Relaxed structures from a DFT study of the reaction Hf-N + H2O → Hf-OH + H-N of one molecule with one Hf-N bond in amorphous Hf2Si2O5N2

They can include metastable forms, forms that only their symmetry keeps from distorting, and reference structures, such as a clean host or a free molecule. Many lattices were held, and may come from another functional. Learned potentials proposed many of the starting structures, and made any amorphous part.

A cell of the film after the gas was taken out (20 Hf, 20 N, 50 O and 20 Si atoms), relaxed in r2SCAN+rVV10:
110
Lattice="11.173 -0.1768 -0.0694 -0.1798 10.9036 -0.0753 -0.0705 -0.0753 11.4822" pbc="T T T"
Si 7.117 10.187 -0.037
O 7.681 0.856 0.189
O 3.327 8.66 0.352
O 4.806 4.994 0.521
O 9.581 6.132 0.529
N 5.739 7.511 0.662
Hf 9.782 8.276 0.754
O 0.646 4.646 0.985
O 4.139 0.235 1.058
N 6.545 3.267 1.113
O 10.29 10.172 1.118
Hf 3.77 6.68 1.173
Si 7.43 1.896 1.454
O 6.892 9.831 1.599
O 1.312 1.44 1.693
Si 6.685 8.196 1.862
O 8.926 2.152 2.071
O 0.024 7.606 2.089
O 8.243 7.699 2.103
Si 0.342 0.22 2.197
O 3.133 4.924 2.232
Hf 1.806 3.454 2.314
Hf 10.465 5.462 2.374
O 3.579 2.394 2.543
Hf 4.983 3.927 2.511
O 6.555 1.277 2.694
Hf 3.175 0.431 2.791
N 1.23 10.108 2.947
O 5.755 5.712 2.968
N 3.17 7.561 2.978
O 8.708 5.159 3.103
N 10.994 3.57 3.216
Si 9.925 2.277 3.313
O 10.729 0.787 3.423
N 6.176 8.258 3.505
Hf 1.301 8.065 3.656
N 4.292 10.001 3.719
Hf 6.354 10.614 3.748
Si 4.463 8.239 3.808
Hf 7.367 6.368 3.877
O 2.128 3.653 4.361
O 5.347 3.595 4.463
N 0.082 6.397 4.593
O 8.273 -0.114 4.691
O 10.688 8.767 4.703
O 9.318 2.34 4.831
N 2.626 0.864 4.919
Hf 0.552 10.731 5.031
O 8.72 7.029 5.337
Si 2.274 2.415 5.424
Hf 0.093 4.301 5.388
O 4.287 7.891 5.413
O 1.925 9.225 5.429
Si 10.298 7.387 5.482
O 5.689 0.733 5.603
Si 8.994 0.923 5.703
Hf 3.741 10.139 5.715
Si 5.622 4.387 5.811
N 6.727 5.7 5.832
O 0.752 2.467 6.01
N 10.369 0.219 6.368
O 4.303 5.339 6.388
O 3.228 2.952 6.616
O 1.677 5.135 6.647
O 7.956 1.487 6.8
Si 6.327 1.558 6.899
O 5.417 9.35 6.877
N 10.119 4.669 7.007
Hf 5.509 7.279 7.031
N 5.861 3.233 7.063
Si 3.1 4.482 7.08
Hf 8.377 5.919 7.229
N 10.271 7.406 7.261
O 3.519 0.017 7.632
O 7.498 7.776 7.934
Si 10.692 0.354 8.016
Hf 0.55 6.166 8.001
O 6.019 0.847 8.324
O 1.086 0.132 8.395
O 7.91 4.038 8.417
Si 6.266 4.054 8.518
O 6.084 5.707 8.462
O 1.844 7.545 8.579
O 10.525 1.792 8.693
O 3.229 4.531 8.675
Hf 4.923 10.068 8.666
O 9.56 10.225 8.73
Si 2.576 0.427 8.914
Hf 9.914 3.575 8.866
O 4.895 7.902 8.905
Hf 9.297 8.344 8.933
O 3.027 1.919 9.322
O 8.919 6.231 9.466
N 0.359 4.939 9.62
Si 3.567 3.376 9.793
N 5.343 3.495 9.892
N 2.971 10.161 9.93
Hf 6.356 7.426 10.255
Hf 1.751 8.196 10.384
O 10.852 8.159 10.455
O 9.146 3.766 10.728
N 5.568 9.824 10.654
Si 8.741 5.299 10.822
N 8.018 8.76 10.819
O 2.521 3.724 11.011
Si 1.346 4.951 11.022
O 7.083 5.385 10.962
N 2.139 6.42 11.283
Si 3.968 9.966 11.331
Si 5.981 4.161 11.35
